Relaxed structures from a DFT study of these cases:
- a 2-atom W cluster on bare α-MoO3(010)
- a single W adatom on bare α-MoO3(010)
- a 3-atom W cluster on bare α-MoO3(010)
- a 4-atom W cluster on bare α-MoO3(010)
- a 5-atom W cluster on bare α-MoO3(010)
- a 6-atom W cluster on bare α-MoO3(010)

They can include metastable forms and reference structures, such as a clean host or a free molecule. Learned potentials proposed many of the starting structures, and made any amorphous part.

A slab (Mo18O54W), relaxed in r2SCAN+rVV10 with the first 27 atoms held:
73
Lattice="11.0355 0 0 0 11.7096 0 0 0 24.7" pbc="T T F"
O 2.754 3.767 2
O 6.432 3.767 2
O 10.111 3.767 2
O 2.754 7.671 2
O 6.432 7.671 2
O 10.111 7.671 2
O 2.754 11.574 2
O 6.432 11.574 2
O 10.111 11.574 2
Mo 2.754 3.602 3.657
Mo 6.432 3.602 3.657
Mo 10.111 3.602 3.657
Mo 2.754 7.505 3.657
Mo 6.432 7.505 3.657
Mo 10.111 7.505 3.657
Mo 2.754 11.408 3.657
Mo 6.432 11.408 3.657
Mo 10.111 11.408 3.657
O 2.754 1.868 3.876
O 6.432 1.868 3.876
O 10.111 1.868 3.876
O 2.754 5.771 3.876
O 6.432 5.771 3.876
O 10.111 5.771 3.876
O 2.754 9.674 3.876
O 6.432 9.674 3.876
O 10.111 9.674 3.876
O 0.911 11.688 4.142
O 4.587 3.88 4.164
O 0.903 7.748 4.209
O 4.596 7.79 4.177
O 8.274 7.787 4.219
O 4.61 11.696 4.164
O 0.916 3.879 4.279
O 8.26 3.913 4.26
O 8.265 11.665 4.314
O 10.132 4 5.896
O 2.734 0.101 5.982
O 6.39 3.81 6.034
O 2.783 7.757 6.021
O 6.415 7.874 6.024
O 10.216 11.508 5.972
O 6.393 0.104 6.08
O 2.729 3.804 6.112
O 10.088 7.827 6.139
O 8.631 2 6.242
Mo 8.228 4.26 6.313
O 1.026 9.679 6.27
O 4.559 2.035 6.413
O 4.608 5.853 6.368
O 8.156 5.965 6.405
O 4.548 9.86 6.369
Mo 8.335 11.688 6.365
Mo 0.934 4.035 6.55
Mo 4.597 0.261 6.621
O 0.451 1.877 6.636
O 0.972 5.862 6.588
Mo 4.579 8.085 6.569
O 8.229 9.832 6.618
Mo 0.98 11.445 6.602
Mo 4.595 4.112 6.661
Mo 0.923 7.777 6.66
Mo 8.255 8.004 6.681
W 9.895 2.277 7.6
O 8.677 3.68 8.071
O 0.241 3.685 8.201
O 4.582 7.916 8.227
O 4.569 0.105 8.28
O 4.617 4.03 8.326
O 8.243 7.781 8.332
O 0.921 7.97 8.309
O 1.048 11.465 8.267
O 9.4 0.85 8.462

A slab (Mo18O54W, net moment 2 μB), relaxed in r2SCAN+rVV10 with the first 27 atoms held:
73
Lattice="11.0355 0 0 0 11.7096 0 0 0 24.7" pbc="T T F"
O 2.754 3.767 2
O 6.432 3.767 2
O 10.111 3.767 2
O 2.754 7.671 2
O 6.432 7.671 2
O 10.111 7.671 2
O 2.754 11.574 2
O 6.432 11.574 2
O 10.111 11.574 2
Mo 2.754 3.602 3.657
Mo 6.432 3.602 3.657
Mo 10.111 3.602 3.657
Mo 2.754 7.505 3.657
Mo 6.432 7.505 3.657
Mo 10.111 7.505 3.657
Mo 2.754 11.408 3.657
Mo 6.432 11.408 3.657
Mo 10.111 11.408 3.657
O 2.754 1.868 3.876
O 6.432 1.868 3.876
O 10.111 1.868 3.876
O 2.754 5.771 3.876
O 6.432 5.771 3.876
O 10.111 5.771 3.876
O 2.754 9.674 3.876
O 6.432 9.674 3.876
O 10.111 9.674 3.876
O 0.918 3.85 4.203
O 4.601 7.729 4.235
O 0.91 7.77 4.195
O 8.27 7.756 4.245
O 0.9 11.671 4.181
O 4.603 11.659 4.182
O 4.577 3.813 4.348
O 8.284 3.81 4.334
O 8.272 11.691 4.34
O 6.402 3.979 5.901
O 2.786 0.121 6.014
O 2.715 7.765 6.017
O 10.135 7.849 6.04
O 10.174 0.101 6.075
O 2.769 3.809 6.142
O 10.121 3.78 6.102
O 6.348 11.489 6.079
O 6.453 7.842 6.151
O 4.461 9.708 6.283
Mo 8.271 11.589 6.325
O 0.952 2.037 6.429
Mo 8.28 4.196 6.378
O 0.89 5.846 6.368
O 4.524 5.874 6.425
O 8.385 5.911 6.404
O 0.96 9.864 6.377
Mo 4.556 4.123 6.473
Mo 0.94 0.269 6.625
Mo 4.577 7.859 6.615
Mo 0.922 8.094 6.565
O 8.356 9.781 6.612
Mo 4.55 11.494 6.646
O 7.875 1.851 6.706
Mo 0.884 4.114 6.669
Mo 8.289 7.913 6.683
O 5.02 1.883 6.774
W 6.493 2.397 7.869
O 7.705 3.844 8.164
O 5.068 3.877 8.17
O 0.927 7.908 8.224
O 0.955 0.101 8.284
O 0.878 4.04 8.336
O 8.289 7.733 8.339
O 4.59 7.883 8.275
O 4.477 11.409 8.306
O 6.564 1.371 9.211

A slab (Mo18O54W, net moment 1.7 μB), relaxed in PBEsol with the first 27 atoms held:
73
Lattice="11.0355 0 0 0 11.7096 0 0 0 24.7" pbc="T T F"
O 2.754 3.767 2
O 6.432 3.767 2
O 10.111 3.767 2
O 2.754 7.671 2
O 6.432 7.671 2
O 10.111 7.671 2
O 2.754 11.574 2
O 6.432 11.574 2
O 10.111 11.574 2
Mo 2.754 3.602 3.657
Mo 6.432 3.602 3.657
Mo 10.111 3.602 3.657
Mo 2.754 7.505 3.657
Mo 6.432 7.505 3.657
Mo 10.111 7.505 3.657
Mo 2.754 11.408 3.657
Mo 6.432 11.408 3.657
Mo 10.111 11.408 3.657
O 2.754 1.868 3.876
O 6.432 1.868 3.876
O 10.111 1.868 3.876
O 2.754 5.771 3.876
O 6.432 5.771 3.876
O 10.111 5.771 3.876
O 2.754 9.674 3.876
O 6.432 9.674 3.876
O 10.111 9.674 3.876
O 0.916 11.656 4.124
O 4.593 3.836 4.19
O 0.905 7.724 4.222
O 4.605 7.755 4.214
O 8.271 7.759 4.236
O 4.621 11.657 4.209
O 0.913 3.798 4.335
O 8.258 3.837 4.337
O 8.263 11.694 4.379
O 10.071 3.917 5.861
O 10.202 11.54 5.885
O 2.769 7.776 6.027
O 2.696 0.111 6.092
O 6.468 0.081 6.132
O 6.454 3.793 6.074
O 10.077 7.837 6.133
O 6.455 7.894 6.1
O 2.698 3.813 6.158
O 0.989 9.707 6.298
O 4.591 2.003 6.407
Mo 8.239 4.211 6.371
O 4.625 5.806 6.387
O 4.57 9.84 6.404
Mo 8.338 11.529 6.366
Mo 0.875 4.058 6.481
O 0.928 5.842 6.455
O 8.221 5.937 6.516
Mo 4.586 0.188 6.629
Mo 0.913 7.824 6.598
Mo 4.585 8.024 6.575
Mo 4.569 4.032 6.658
Mo 0.93 11.502 6.671
Mo 8.26 7.884 6.755
O 8.279 9.845 6.843
O 0.509 1.867 6.933
O 8.915 0.925 7.698
O 8.672 3.527 8.008
O 0.328 3.891 8.205
O 4.56 7.854 8.235
O 4.572 0.078 8.293
W 10.171 2.311 8.258
O 4.6 3.955 8.326
O 0.911 7.864 8.265
O 0.89 11.368 8.338
O 8.302 7.756 8.414
O 10.418 1.881 9.869

A slab (Mo18O54W, net moment 1.4 μB), relaxed in rev-vdW-DF2 with the first 27 atoms held:
73
Lattice="11.0355 0 0 0 11.7096 0 0 0 24.7" pbc="T T F"
O 2.754 3.767 2
O 6.432 3.767 2
O 10.111 3.767 2
O 2.754 7.671 2
O 6.432 7.671 2
O 10.111 7.671 2
O 2.754 11.574 2
O 6.432 11.574 2
O 10.111 11.574 2
Mo 2.754 3.602 3.657
Mo 6.432 3.602 3.657
Mo 10.111 3.602 3.657
Mo 2.754 7.505 3.657
Mo 6.432 7.505 3.657
Mo 10.111 7.505 3.657
Mo 2.754 11.408 3.657
Mo 6.432 11.408 3.657
Mo 10.111 11.408 3.657
O 2.754 1.868 3.876
O 6.432 1.868 3.876
O 10.111 1.868 3.876
O 2.754 5.771 3.876
O 6.432 5.771 3.876
O 10.111 5.771 3.876
O 2.754 9.674 3.876
O 6.432 9.674 3.876
O 10.111 9.674 3.876
O 0.917 11.668 4.13
O 4.594 3.844 4.208
O 0.905 7.733 4.236
O 4.605 7.765 4.232
O 8.27 7.772 4.239
O 4.621 11.664 4.225
O 0.912 3.804 4.347
O 8.257 3.853 4.347
O 8.263 11.691 4.405
O 10.06 3.867 5.906
O 10.21 11.559 5.914
O 2.689 0.119 6.144
O 6.463 3.765 6.115
O 2.769 7.759 6.07
O 6.471 0.086 6.175
O 2.697 3.805 6.197
O 10.072 7.838 6.169
O 6.463 7.904 6.152
O 0.994 9.701 6.319
Mo 8.239 4.195 6.427
O 4.643 5.8 6.43
Mo 8.343 11.542 6.419
O 4.589 1.998 6.457
Mo 0.87 4.027 6.537
O 0.912 5.834 6.494
O 8.218 5.935 6.522
O 4.561 9.838 6.452
Mo 4.585 8.001 6.639
Mo 4.587 0.167 6.702
Mo 4.567 4.012 6.723
Mo 0.911 7.8 6.655
Mo 0.932 11.487 6.736
Mo 8.262 7.882 6.828
O 8.286 9.858 6.929
O 0.516 1.87 7.037
O 8.913 0.948 7.758
O 8.656 3.559 8.094
O 0.323 3.912 8.285
O 4.557 7.849 8.308
O 0.907 7.874 8.329
O 4.579 0.075 8.374
W 10.167 2.332 8.367
O 4.593 3.956 8.399
O 0.877 11.324 8.407
O 8.312 7.724 8.493
O 10.411 1.877 9.979

A slab (Mo18O54W2, net moment 2 μB), relaxed in r2SCAN+rVV10 with the first 27 atoms held:
74
Lattice="11.0355 0 0 0 11.7096 0 0 0 24.7" pbc="T T F"
O 2.754 3.767 2
O 6.432 3.767 2
O 10.111 3.767 2
O 2.754 7.671 2
O 6.432 7.671 2
O 10.111 7.671 2
O 2.754 11.574 2
O 6.432 11.574 2
O 10.111 11.574 2
Mo 2.754 3.602 3.657
Mo 6.432 3.602 3.657
Mo 10.111 3.602 3.657
Mo 2.754 7.505 3.657
Mo 6.432 7.505 3.657
Mo 10.111 7.505 3.657
Mo 2.754 11.408 3.657
Mo 6.432 11.408 3.657
Mo 10.111 11.408 3.657
O 2.754 1.868 3.876
O 6.432 1.868 3.876
O 10.111 1.868 3.876
O 2.754 5.771 3.876
O 6.432 5.771 3.876
O 10.111 5.771 3.876
O 2.754 9.674 3.876
O 6.432 9.674 3.876
O 10.111 9.674 3.876
O 8.272 3.889 4.11
O 0.923 7.777 4.212
O 4.585 7.776 4.214
O 8.272 7.793 4.169
O 0.911 11.663 4.239
O 4.595 11.662 4.239
O 8.271 11.7 4.177
O 0.924 3.926 4.256
O 4.584 3.923 4.257
O 2.752 11.561 5.89
O 6.417 0.08 6.039
O 10.123 0.082 6.038
O 6.496 3.847 5.99
O 10.052 3.845 5.989
O 2.754 4.028 6.008
O 6.445 7.839 6.029
O 10.102 7.843 6.026
O 2.752 7.804 6.115
O 1.074 2.033 6.27
O 4.434 2.033 6.273
O 8.276 9.859 6.345
O 8.278 2.025 6.389
Mo 0.891 4.139 6.391
Mo 4.62 4.133 6.392
O 8.28 5.922 6.377
O 0.801 5.873 6.481
O 4.708 5.869 6.48
O 0.911 9.763 6.546
O 4.599 9.758 6.546
Mo 0.94 11.664 6.485
Mo 4.558 11.659 6.488
Mo 8.266 0.265 6.589
Mo 8.273 4.167 6.621
Mo 8.272 8.093 6.579
Mo 0.91 7.944 6.674
Mo 4.597 7.936 6.675
W 1.472 1.788 8.132
W 4.035 1.783 8.136
O 0.961 3.617 8.243
O 4.542 3.615 8.244
O 8.274 7.966 8.242
O 8.266 0.119 8.252
O 8.272 4.018 8.287
O 0.93 7.78 8.331
O 4.575 7.774 8.332
O 0.802 0.064 8.447
O 4.696 0.054 8.448

A slab (Mo18O54W2), relaxed in r2SCAN+rVV10 with the first 27 atoms held:
74
Lattice="11.0355 0 0 0 11.7096 0 0 0 24.7" pbc="T T F"
O 2.754 3.767 2
O 6.432 3.767 2
O 10.111 3.767 2
O 2.754 7.671 2
O 6.432 7.671 2
O 10.111 7.671 2
O 2.754 11.574 2
O 6.432 11.574 2
O 10.111 11.574 2
Mo 2.754 3.602 3.657
Mo 6.432 3.602 3.657
Mo 10.111 3.602 3.657
Mo 2.754 7.505 3.657
Mo 6.432 7.505 3.657
Mo 10.111 7.505 3.657
Mo 2.754 11.408 3.657
Mo 6.432 11.408 3.657
Mo 10.111 11.408 3.657
O 2.754 1.868 3.876
O 6.432 1.868 3.876
O 10.111 1.868 3.876
O 2.754 5.771 3.876
O 6.432 5.771 3.876
O 10.111 5.771 3.876
O 2.754 9.674 3.876
O 6.432 9.674 3.876
O 10.111 9.674 3.876
O 8.268 3.831 4.244
O 4.579 3.874 4.179
O 4.574 7.772 4.167
O 8.267 7.779 4.238
O 4.586 11.684 4.195
O 8.276 11.658 4.227
O 0.925 3.857 4.321
O 0.919 7.762 4.333
O 0.914 11.653 4.25
O 6.429 0.015 6.036
O 10.06 3.741 5.956
O 6.454 3.938 6.026
O 6.426 7.764 5.974
O 10.025 7.919 5.972
O 2.795 3.949 6.068
O 2.804 7.703 6.091
O 2.783 11.679 6.056
O 10.093 11.698 6.129
O 8.344 5.929 6.342
O 4.601 2.028 6.383
Mo 0.921 3.655 6.371
O 4.654 5.907 6.391
Mo 0.91 7.955 6.394
O 4.606 9.781 6.377
O 0.994 1.894 6.457
Mo 8.29 3.866 6.537
O 0.618 5.822 6.465
Mo 8.234 8.047 6.46
O 0.955 9.72 6.49
O 8.175 9.785 6.453
Mo 4.596 0.256 6.585
O 8.246 1.955 6.577
Mo 4.62 4.146 6.613
Mo 4.594 8.031 6.617
Mo 8.267 0.14 6.665
Mo 0.926 11.665 6.662
O 4.596 0.095 8.246
W 8.717 5.702 8.204
O 8.26 7.661 8.24
O 0.665 4.014 8.268
O 4.641 4.014 8.279
W 0.148 5.801 8.289
O 0.793 7.536 8.343
O 4.665 7.891 8.284
O 8.284 11.639 8.32
O 0.894 11.697 8.323
O 8.119 3.918 8.474

A slab (Mo18O54W2, net moment 2 μB), relaxed in r2SCAN+rVV10 with the first 27 atoms held:
74
Lattice="11.0355 0 0 0 11.7096 0 0 0 24.7" pbc="T T F"
O 2.754 3.767 2
O 6.432 3.767 2
O 10.111 3.767 2
O 2.754 7.671 2
O 6.432 7.671 2
O 10.111 7.671 2
O 2.754 11.574 2
O 6.432 11.574 2
O 10.111 11.574 2
Mo 2.754 3.602 3.657
Mo 6.432 3.602 3.657
Mo 10.111 3.602 3.657
Mo 2.754 7.505 3.657
Mo 6.432 7.505 3.657
Mo 10.111 7.505 3.657
Mo 2.754 11.408 3.657
Mo 6.432 11.408 3.657
Mo 10.111 11.408 3.657
O 2.754 1.868 3.876
O 6.432 1.868 3.876
O 10.111 1.868 3.876
O 2.754 5.771 3.876
O 6.432 5.771 3.876
O 10.111 5.771 3.876
O 2.754 9.674 3.876
O 6.432 9.674 3.876
O 10.111 9.674 3.876
O 4.591 3.885 4.146
O 4.595 11.691 4.103
O 0.885 3.849 4.216
O 0.908 7.778 4.209
O 4.595 7.804 4.17
O 8.279 7.809 4.194
O 8.284 3.947 4.271
O 8.309 11.622 4.337
O 0.859 11.667 4.257
O 6.369 0.008 5.921
O 8.416 1.995 5.88
O 2.815 0.053 5.991
O 2.784 3.836 6.044
O 6.354 3.864 5.986
O 2.786 7.761 6.01
O 6.423 7.859 6.016
O 10.102 7.81 6.08
O 10.182 3.706 6.28
O 8.22 5.898 6.321
O 4.604 2.014 6.404
O 0.913 5.805 6.381
O 4.608 5.908 6.376
O 1.057 9.702 6.445
O 4.564 9.85 6.38
Mo 8.261 11.65 6.396
Mo 8.191 4.056 6.501
Mo 4.66 0.262 6.619
Mo 4.592 4.163 6.625
Mo 0.922 7.702 6.625
Mo 8.272 7.816 6.632
Mo 4.583 8.076 6.575
O 8.276 9.827 6.587
O 0.783 1.865 6.768
Mo 1.047 4.025 6.796
Mo 1.205 11.416 6.899
O 10.311 11.591 6.903
W 9.895 1.826 7.078
O 8.151 0.967 8.129
O 4.577 7.911 8.235
O 4.77 0.119 8.281
O 4.658 4.022 8.294
O 0.964 7.72 8.283
O 8.275 7.762 8.291
O 1.21 4.136 8.446
O 8.554 4.469 8.494
O 1.619 11.381 8.513
W 8.413 2.726 8.824

A slab (Mo18O54W2), relaxed in r2SCAN+rVV10 with the first 27 atoms held:
74
Lattice="11.0355 0 0 0 11.7096 0 0 0 24.7" pbc="T T F"
O 2.754 3.767 2
O 6.432 3.767 2
O 10.111 3.767 2
O 2.754 7.671 2
O 6.432 7.671 2
O 10.111 7.671 2
O 2.754 11.574 2
O 6.432 11.574 2
O 10.111 11.574 2
Mo 2.754 3.602 3.657
Mo 6.432 3.602 3.657
Mo 10.111 3.602 3.657
Mo 2.754 7.505 3.657
Mo 6.432 7.505 3.657
Mo 10.111 7.505 3.657
Mo 2.754 11.408 3.657
Mo 6.432 11.408 3.657
Mo 10.111 11.408 3.657
O 2.754 1.868 3.876
O 6.432 1.868 3.876
O 10.111 1.868 3.876
O 2.754 5.771 3.876
O 6.432 5.771 3.876
O 10.111 5.771 3.876
O 2.754 9.674 3.876
O 6.432 9.674 3.876
O 10.111 9.674 3.876
O 0.914 3.908 4.237
O 4.593 3.89 4.17
O 8.272 3.908 4.235
O 0.909 7.777 4.209
O 4.593 7.798 4.179
O 8.277 7.777 4.21
O 0.922 11.67 4.224
O 4.593 11.699 4.194
O 8.263 11.671 4.224
O 10.11 4.052 5.902
O 10.111 11.572 5.872
O 2.747 3.871 6.017
O 6.439 3.871 6.014
O 2.771 7.816 6.028
O 6.416 7.815 6.025
O 2.737 0.079 6.067
O 6.45 0.08 6.069
O 10.11 7.791 6.104
O 0.745 2.03 6.324
O 4.591 2.038 6.344
O 8.44 2.031 6.325
O 4.591 5.882 6.357
O 4.593 9.858 6.372
Mo 0.907 4.097 6.483
Mo 8.277 4.1 6.482
O 0.994 5.858 6.488
O 8.19 5.858 6.49
O 0.932 9.737 6.506
O 8.25 9.739 6.502
Mo 0.87 11.652 6.515
Mo 8.314 11.657 6.515
Mo 4.591 0.266 6.584
Mo 4.593 4.135 6.582
Mo 4.593 8.089 6.571
Mo 0.917 7.917 6.666
Mo 8.269 7.922 6.663
W 0.287 1.733 8.18
W 8.898 1.733 8.182
O 0.782 3.693 8.246
O 8.403 3.694 8.244
O 4.595 3.994 8.249
O 4.594 7.922 8.23
O 4.589 0.159 8.251
O 0.896 7.784 8.325
O 8.287 7.788 8.323
O 0.849 11.622 8.433
O 8.338 11.62 8.432

A slab (Mo18O54W2), relaxed in r2SCAN+rVV10 with the first 27 atoms held:
74
Lattice="11.0355 0 0 0 11.7096 0 0 0 24.7" pbc="T T F"
O 2.754 3.767 2
O 6.432 3.767 2
O 10.111 3.767 2
O 2.754 7.671 2
O 6.432 7.671 2
O 10.111 7.671 2
O 2.754 11.574 2
O 6.432 11.574 2
O 10.111 11.574 2
Mo 2.754 3.602 3.657
Mo 6.432 3.602 3.657
Mo 10.111 3.602 3.657
Mo 2.754 7.505 3.657
Mo 6.432 7.505 3.657
Mo 10.111 7.505 3.657
Mo 2.754 11.408 3.657
Mo 6.432 11.408 3.657
Mo 10.111 11.408 3.657
O 2.754 1.868 3.876
O 6.432 1.868 3.876
O 10.111 1.868 3.876
O 2.754 5.771 3.876
O 6.432 5.771 3.876
O 10.111 5.771 3.876
O 2.754 9.674 3.876
O 6.432 9.674 3.876
O 10.111 9.674 3.876
O 0.918 3.893 4.218
O 4.603 3.917 4.227
O 8.279 3.887 4.179
O 0.92 7.775 4.212
O 4.587 7.793 4.205
O 8.272 7.797 4.179
O 0.905 11.662 4.24
O 4.589 11.672 4.229
O 8.265 11.695 4.184
O 2.772 4.029 5.883
O 2.737 11.576 5.913
O 10.091 0.001 6.027
O 6.458 3.877 6.006
O 6.44 7.834 6.02
O 10.094 7.779 6.048
O 6.384 0.078 6.072
O 10.155 3.828 6.07
O 2.762 7.794 6.106
O 1.059 1.859 6.325
O 8.273 2 6.347
O 4.448 2.06 6.317
Mo 4.627 4.157 6.431
O 4.679 5.904 6.411
O 8.28 5.876 6.363
O 0.846 9.72 6.427
O 8.258 9.839 6.368
Mo 0.995 3.938 6.54
Mo 0.883 11.483 6.466
Mo 4.512 11.707 6.549
Mo 8.224 0.237 6.589
Mo 8.327 4.124 6.585
O 0.907 5.846 6.568
Mo 8.271 8.064 6.576
O 4.599 9.782 6.576
Mo 0.914 7.684 6.674
Mo 4.595 7.962 6.661
O 1.026 0.127 8.229
W 3.97 1.863 8.171
W 1.545 2.082 8.175
O 4.479 3.808 8.202
O 8.299 3.972 8.248
O 8.261 7.904 8.236
O 8.245 0.126 8.255
O 4.588 7.744 8.312
O 0.939 7.894 8.324
O 4.51 0.029 8.465
O 1.007 3.914 8.458

A slab (Mo18O54W2, net moment 2 μB), relaxed in r2SCAN+rVV10 with the first 27 atoms held:
74
Lattice="11.0355 0 0 0 11.7096 0 0 0 24.7" pbc="T T F"
O 2.754 3.767 2
O 6.432 3.767 2
O 10.111 3.767 2
O 2.754 7.671 2
O 6.432 7.671 2
O 10.111 7.671 2
O 2.754 11.574 2
O 6.432 11.574 2
O 10.111 11.574 2
Mo 2.754 3.602 3.657
Mo 6.432 3.602 3.657
Mo 10.111 3.602 3.657
Mo 2.754 7.505 3.657
Mo 6.432 7.505 3.657
Mo 10.111 7.505 3.657
Mo 2.754 11.408 3.657
Mo 6.432 11.408 3.657
Mo 10.111 11.408 3.657
O 2.754 1.868 3.876
O 6.432 1.868 3.876
O 10.111 1.868 3.876
O 2.754 5.771 3.876
O 6.432 5.771 3.876
O 10.111 5.771 3.876
O 2.754 9.674 3.876
O 6.432 9.674 3.876
O 10.111 9.674 3.876
O 0.914 3.894 4.18
O 4.588 3.868 4.213
O 8.276 3.865 4.219
O 0.915 7.793 4.159
O 4.588 7.832 4.241
O 8.277 7.827 4.244
O 0.914 11.697 4.186
O 4.599 11.69 4.215
O 8.266 11.688 4.222
O 6.428 7.839 5.83
O 6.425 3.915 5.88
O 2.772 0.031 6.036
O 10.102 0.036 6.044
O 2.744 3.904 6.045
O 2.738 7.808 6.019
O 10.136 7.811 6.025
O 6.423 0.061 6.063
O 10.125 3.907 6.051
O 4.528 5.869 6.075
O 8.329 5.862 6.091
O 0.921 2.019 6.376
O 0.921 5.93 6.381
Mo 8.255 7.932 6.449
Mo 4.612 7.954 6.449
O 0.921 9.829 6.362
O 4.583 2.075 6.541
O 8.272 2.068 6.543
Mo 4.609 4.124 6.47
Mo 8.249 4.093 6.482
Mo 8.266 0.219 6.644
Mo 0.913 0.259 6.588
Mo 4.594 0.251 6.64
Mo 0.911 4.166 6.597
Mo 0.916 8.069 6.598
O 4.574 9.713 6.573
O 8.285 9.707 6.56
O 5.084 7.349 8.091
O 7.779 7.349 8.1
O 5.085 4.494 8.156
O 7.768 4.479 8.163
O 0.912 0.12 8.252
O 4.636 0.08 8.296
O 8.216 0.068 8.299
O 0.909 4.033 8.264
O 0.914 7.942 8.264
W 6.435 5.961 8.59
W 6.43 6.077 10.851

A slab (Mo18O54W2), relaxed in PBEsol with the first 27 atoms held:
74
Lattice="11.0355 0 0 0 11.7096 0 0 0 24.7" pbc="T T F"
O 2.754 3.767 2
O 6.432 3.767 2
O 10.111 3.767 2
O 2.754 7.671 2
O 6.432 7.671 2
O 10.111 7.671 2
O 2.754 11.574 2
O 6.432 11.574 2
O 10.111 11.574 2
Mo 2.754 3.602 3.657
Mo 6.432 3.602 3.657
Mo 10.111 3.602 3.657
Mo 2.754 7.505 3.657
Mo 6.432 7.505 3.657
Mo 10.111 7.505 3.657
Mo 2.754 11.408 3.657
Mo 6.432 11.408 3.657
Mo 10.111 11.408 3.657
O 2.754 1.868 3.876
O 6.432 1.868 3.876
O 10.111 1.868 3.876
O 2.754 5.771 3.876
O 6.432 5.771 3.876
O 10.111 5.771 3.876
O 2.754 9.674 3.876
O 6.432 9.674 3.876
O 10.111 9.674 3.876
O 0.915 3.908 4.231
O 4.593 3.883 4.167
O 8.272 3.908 4.231
O 0.909 7.774 4.206
O 4.593 7.791 4.177
O 8.277 7.774 4.205
O 0.924 11.661 4.228
O 4.593 11.692 4.193
O 8.263 11.661 4.228
O 10.111 4.042 5.895
O 10.111 11.577 5.857
O 2.742 3.867 6.017
O 6.443 3.867 6.017
O 2.765 7.816 6.027
O 6.421 7.816 6.026
O 2.73 0.07 6.074
O 6.456 0.07 6.074
O 10.111 7.792 6.105
O 0.741 2.018 6.306
O 8.445 2.018 6.306
O 4.593 2.022 6.355
O 4.593 5.871 6.363
O 4.594 9.844 6.377
Mo 0.905 4.085 6.479
Mo 8.28 4.085 6.478
O 0.983 5.852 6.494
O 8.203 5.852 6.492
O 0.928 9.736 6.518
O 8.259 9.736 6.518
Mo 0.871 11.64 6.504
Mo 8.315 11.641 6.504
Mo 4.593 0.235 6.58
Mo 4.593 4.11 6.577
Mo 4.593 8.062 6.565
Mo 0.917 7.903 6.656
Mo 8.269 7.904 6.655
W 0.293 1.752 8.159
W 8.893 1.752 8.159
O 4.593 3.976 8.247
O 4.594 7.901 8.229
O 4.593 0.129 8.251
O 0.803 3.689 8.255
O 8.383 3.69 8.254
O 0.907 7.767 8.321
O 8.279 7.767 8.32
O 0.824 11.641 8.427
O 8.362 11.641 8.427

A slab (Mo18O54W2), relaxed in rev-vdW-DF2 with the first 27 atoms held:
74
Lattice="11.0355 0 0 0 11.7096 0 0 0 24.7" pbc="T T F"
O 2.754 3.767 2
O 6.432 3.767 2
O 10.111 3.767 2
O 2.754 7.671 2
O 6.432 7.671 2
O 10.111 7.671 2
O 2.754 11.574 2
O 6.432 11.574 2
O 10.111 11.574 2
Mo 2.754 3.602 3.657
Mo 6.432 3.602 3.657
Mo 10.111 3.602 3.657
Mo 2.754 7.505 3.657
Mo 6.432 7.505 3.657
Mo 10.111 7.505 3.657
Mo 2.754 11.408 3.657
Mo 6.432 11.408 3.657
Mo 10.111 11.408 3.657
O 2.754 1.868 3.876
O 6.432 1.868 3.876
O 10.111 1.868 3.876
O 2.754 5.771 3.876
O 6.432 5.771 3.876
O 10.111 5.771 3.876
O 2.754 9.674 3.876
O 6.432 9.674 3.876
O 10.111 9.674 3.876
O 0.915 3.908 4.249
O 4.593 3.889 4.183
O 8.271 3.908 4.248
O 0.909 7.779 4.22
O 4.593 7.798 4.194
O 8.277 7.779 4.22
O 0.924 11.669 4.245
O 4.593 11.697 4.211
O 8.262 11.669 4.244
O 10.111 4.042 5.934
O 10.111 11.571 5.891
O 2.73 0.069 6.115
O 6.456 0.069 6.115
O 2.744 3.855 6.054
O 6.441 3.854 6.054
O 2.767 7.807 6.072
O 6.42 7.806 6.07
O 10.111 7.774 6.154
O 0.737 2.016 6.366
O 4.593 2.02 6.398
O 8.449 2.017 6.366
O 4.593 5.869 6.406
O 4.593 9.844 6.419
Mo 0.906 4.077 6.531
Mo 8.28 4.078 6.531
O 0.993 5.853 6.533
O 8.193 5.853 6.532
Mo 4.593 0.228 6.643
Mo 4.593 4.102 6.637
Mo 4.593 8.054 6.627
O 0.929 9.725 6.551
O 8.257 9.726 6.55
Mo 0.871 11.634 6.554
Mo 8.315 11.635 6.554
Mo 0.918 7.89 6.723
Mo 8.268 7.892 6.721
W 0.295 1.738 8.236
W 8.89 1.738 8.236
O 4.593 0.135 8.323
O 0.803 3.698 8.317
O 8.383 3.699 8.316
O 4.593 3.977 8.316
O 4.594 7.906 8.301
O 0.908 7.774 8.397
O 8.277 7.774 8.396
O 0.829 11.611 8.486
O 8.357 11.611 8.485
